Relaxed point defects in PbS2Li2 (P-3m1)

Each is one defect in a periodic cell, named by the atoms that it adds and removes. Nearby atoms may have rearranged, and its site needn't be the most stable one. Unless it was free, the lattice is the bulk crystal's, which may come from another functional.

Cl in place of one S atom (ClLi20Pb10S19, charge +1), relaxed in r2SCAN:
50
Lattice="6.1834 -3.57 6.8775 8.2445 0 -6.8775 4.1223 7.1399 6.8775" pbc="T T T"
Li 10.283 -1.234 -2.608
Li 8.257 2.37 -2.411
S 12.372 -2.378 -1.861
S 6.199 1.17 -1.828
S 10.384 1.158 -1.808
Pb 12.299 0.037 -0.132
Pb 4.123 0.001 -0.026
Pb 8.215 -0.043 0.03
Pb 6.196 3.573 0.041
Pb 10.297 3.599 0.074
S 6.196 -1.189 1.808
S 10.332 -1.192 1.809
S 4.11 2.416 1.824
S 8.243 2.394 1.809
S 12.353 2.361 1.835
S 10.321 5.948 1.814
Cl 14.462 -1.212 2.088
Li 8.269 -2.384 2.567
Li 12.335 -2.427 2.603
Li 2.164 1.137 2.602
Li 6.171 1.199 2.562
Li 10.293 1.166 2.567
Li 14.422 1.236 2.61
Li 12.376 4.746 2.578
Li 8.256 4.778 2.581
Li 6.19 -1.184 4.272
Li 10.332 -1.214 4.268
Li 4.148 2.438 4.282
Li 8.222 2.419 4.262
Li 12.353 2.373 4.305
Li 16.451 2.389 4.269
Li 10.314 5.934 4.291
Li 6.217 5.951 4.261
S 8.262 -2.382 5.019
S 6.185 1.203 5.013
S 12.365 4.742 5.049
S 4.122 4.835 5.05
S 10.249 1.157 5.054
S 14.426 1.181 5.055
S 8.251 4.765 5.05
Pb 8.333 0.052 6.736
Pb 6.214 3.555 6.898
Pb 10.311 3.6 6.885
Pb 14.431 3.568 6.869
S 8.22 2.377 8.683
S 12.373 2.383 8.689
S 6.172 5.951 8.685
Li 10.301 1.231 9.437
Li 8.246 4.764 9.439
Pb 10.316 3.478 13.609

Cl in place of one S atom (ClLi20Pb10S19, charge -1), relaxed in r2SCAN:
50
Lattice="6.1834 -3.57 6.8775 8.2445 0 -6.8775 4.1223 7.1399 6.8775" pbc="T T T"
Li 10.259 -1.142 -2.582
Li 8.2 2.418 -2.109
S 12.326 -2.353 -1.936
S 10.277 1.207 -1.757
S 6.107 1.165 -1.714
Pb 12.646 -0.151 -0.163
Pb 4.105 -0.021 0.031
Pb 8.316 -0.019 0.042
Pb 10.427 3.63 -0.001
S 6.133 -1.195 1.762
S 4.035 2.303 1.788
S 8.259 2.387 1.796
S 12.455 2.437 1.817
S 10.322 -1.173 1.858
S 10.268 6.03 1.869
Li 8.249 -2.39 2.479
Li 6.172 1.206 2.486
Li 10.425 1.218 2.497
Cl 14.291 -1.093 2.557
Li 8.264 4.751 2.552
Li 12.347 4.839 2.554
Li 12.277 -2.397 2.73
Li 1.966 1.222 2.664
Li 14.458 1.297 2.709
Li 6.144 -1.199 4.153
Li 8.297 2.341 4.246
Li 6.138 5.872 4.25
Li 10.27 -1.113 4.303
Li 4.079 2.305 4.251
Li 16.577 2.381 4.301
Li 12.421 2.467 4.271
Li 10.274 5.945 4.322
S 8.243 -2.42 4.883
S 6.171 1.19 4.927
S 10.438 1.263 4.936
S 4.144 4.615 4.925
S 8.243 4.719 5.004
S 12.354 4.795 5.044
S 14.474 1.277 5.166
Pb 6.212 -3.254 6.7
Pb 7.946 -0.232 6.674
Pb 10.238 3.491 6.804
Pb 12.254 0.04 6.882
Pb 6.144 3.611 6.877
Pb 14.439 3.575 6.934
S 8.2 2.377 8.707
S 12.341 2.369 8.674
S 6.122 6.023 8.71
Li 10.219 1.102 9.372
Li 8.17 4.749 9.386

Cl in place of one S atom (ClLi20Pb10S19, charge -3), loosely relaxed in r2SCAN:
50
Lattice="6.1834 -3.57 6.8775 8.2445 0 -6.8775 4.1223 7.1399 6.8775" pbc="T T T"
Li 10.451 -1.079 -2.524
Li 8.213 2.418 -2.057
S 6.085 1.185 -1.703
S 10.313 1.268 -1.697
Pb 3.961 -0.114 0.016
Pb 13.076 -0.089 0.016
Pb 8.375 -0.015 0.042
Pb 10.481 3.662 0.003
S 6.091 -1.285 1.655
S 4.049 2.271 1.742
S 8.292 2.449 1.724
S 2.036 -1.005 1.938
S 10.287 6.116 1.901
S 10.202 -1.176 1.957
S 12.343 2.674 2.045
Li 6.208 1.141 2.25
Li 8.21 -2.461 2.487
Li 10.465 1.215 2.485
Li 8.309 4.801 2.537
Cl 14.31 -1.143 2.612
Li 12.408 5.007 2.6
Li 12.223 -2.326 2.75
Li 2.004 1.252 2.724
Li 14.396 1.279 2.673
Li 6.072 -1.322 4.05
Li 4.175 2.202 4.208
Li 16.605 2.241 4.229
Li 8.311 2.341 4.15
Li 6.14 5.736 4.316
Li 10.284 5.983 4.35
Li 10.155 -1.129 4.369
Li 12.436 2.565 4.378
S 6.295 1.008 4.553
S 16.454 4.549 4.758
S 8.168 -2.535 4.866
S 10.475 1.279 4.895
S 4.138 4.5 4.876
S 8.32 4.678 4.962
S 12.432 4.89 5.096
S 14.462 1.293 5.155
Pb 7.987 -0.113 6.621
Pb 6.112 -3.182 6.682
Pb 10.239 3.509 6.782
Pb 12.263 0.069 6.852
Pb 6.07 2.939 6.94
Pb 14.575 3.695 6.882
S 8.295 2.278 8.666
S 12.369 2.338 8.681
Li 8.081 4.642 9.274
Li 10.293 1.03 9.368

Cl in place of one S atom (ClLi20Pb10S19, charge -2, atomic moments summing to 0.5 μB), loosely relaxed in r2SCAN:
50
Lattice="6.1834 -3.57 6.8775 8.2445 0 -6.8775 4.1223 7.1399 6.8775" pbc="T T T"
Li 10.314 -1.135 -2.595
S 12.365 -2.388 -2.136
Li 8.228 2.436 -2.08
S 6.107 1.193 -1.723
S 10.284 1.204 -1.742
Pb 12.706 -0.415 -0.014
Pb 4.036 0.002 0.011
Pb 8.331 -0.011 0.038
Pb 10.434 3.613 0.02
S 6.12 -1.189 1.705
S 4.051 2.289 1.789
S 8.274 2.43 1.769
S 12.432 2.494 1.893
S 10.258 5.994 1.946
S 10.214 -1.151 1.968
Li 6.205 1.213 2.434
Li 8.208 -2.397 2.492
Li 10.433 1.231 2.516
Cl 14.354 -1.068 2.596
Li 8.237 4.777 2.566
Li 12.357 4.86 2.591
Li 12.285 -2.365 2.708
Li 1.991 1.211 2.684
Li 14.432 1.321 2.715
Li 6.135 -1.183 4.096
Li 8.306 2.363 4.215
Li 4.114 2.229 4.269
Li 16.587 2.357 4.256
Li 12.432 2.507 4.325
Li 6.092 5.881 4.265
Li 10.216 -1.113 4.359
Li 10.264 5.959 4.368
S 6.256 1.194 4.825
S 8.199 -2.42 4.878
S 10.434 1.28 4.949
S 4.136 4.557 4.892
S 8.22 4.723 5.017
S 12.385 4.831 5.082
S 14.486 1.309 5.187
Pb 7.874 -0.213 6.649
Pb 6.073 -3.281 6.711
Pb 6.102 3.516 6.825
Pb 10.255 3.501 6.812
Pb 12.277 0.074 6.877
Pb 14.606 3.705 6.961
S 8.2 2.333 8.658
S 12.331 2.382 8.676
S 6.112 6.027 8.699
Li 8.16 4.729 9.269
Li 10.232 1.07 9.358

Cl in place of one S atom (ClLi20Pb10S19, atomic moments summing to 0.5 μB), loosely relaxed in r2SCAN:
50
Lattice="6.1834 -3.57 6.8775 8.2445 0 -6.8775 4.1223 7.1399 6.8775" pbc="T T T"
Li 10.263 -1.2 -2.599
Li 8.237 2.386 -2.234
S 12.331 -2.369 -1.902
S 6.157 1.165 -1.77
S 10.37 1.168 -1.766
Pb 12.445 -0.042 -0.132
Pb 4.101 -0.008 -0.013
Pb 8.233 -0.036 0.049
Pb 10.343 3.643 0.048
S 6.165 -1.188 1.795
S 10.335 -1.177 1.818
S 4.058 2.374 1.798
S 8.239 2.397 1.791
S 12.385 2.389 1.821
S 10.292 5.991 1.839
Cl 14.388 -1.172 2.382
Li 8.259 -2.387 2.521
Li 6.155 1.209 2.528
Li 10.332 1.196 2.537
Li 2.08 1.171 2.638
Li 8.247 4.772 2.563
Li 12.356 4.788 2.566
Li 12.312 -2.412 2.67
Li 14.424 1.256 2.663
Li 6.167 -1.183 4.241
Li 8.239 2.39 4.247
Li 6.18 5.923 4.241
Li 10.308 -1.172 4.273
Li 4.117 2.412 4.258
Li 12.361 2.408 4.289
Li 16.488 2.395 4.28
Li 10.285 5.938 4.307
S 8.283 -2.41 4.931
S 6.167 1.232 4.963
S 10.307 1.195 4.992
S 8.238 4.749 5.028
S 4.127 4.773 4.991
S 12.347 4.763 5.046
S 14.434 1.225 5.11
Pb 6.214 -3.398 6.737
Pb 8.083 -0.111 6.73
Pb 10.254 3.54 6.844
Pb 12.301 0.032 6.898
Pb 6.176 3.592 6.865
Pb 14.432 3.571 6.882
S 8.187 2.373 8.688
S 12.347 2.379 8.669
S 6.135 5.989 8.691
Li 10.255 1.188 9.404
Li 8.2 4.76 9.413
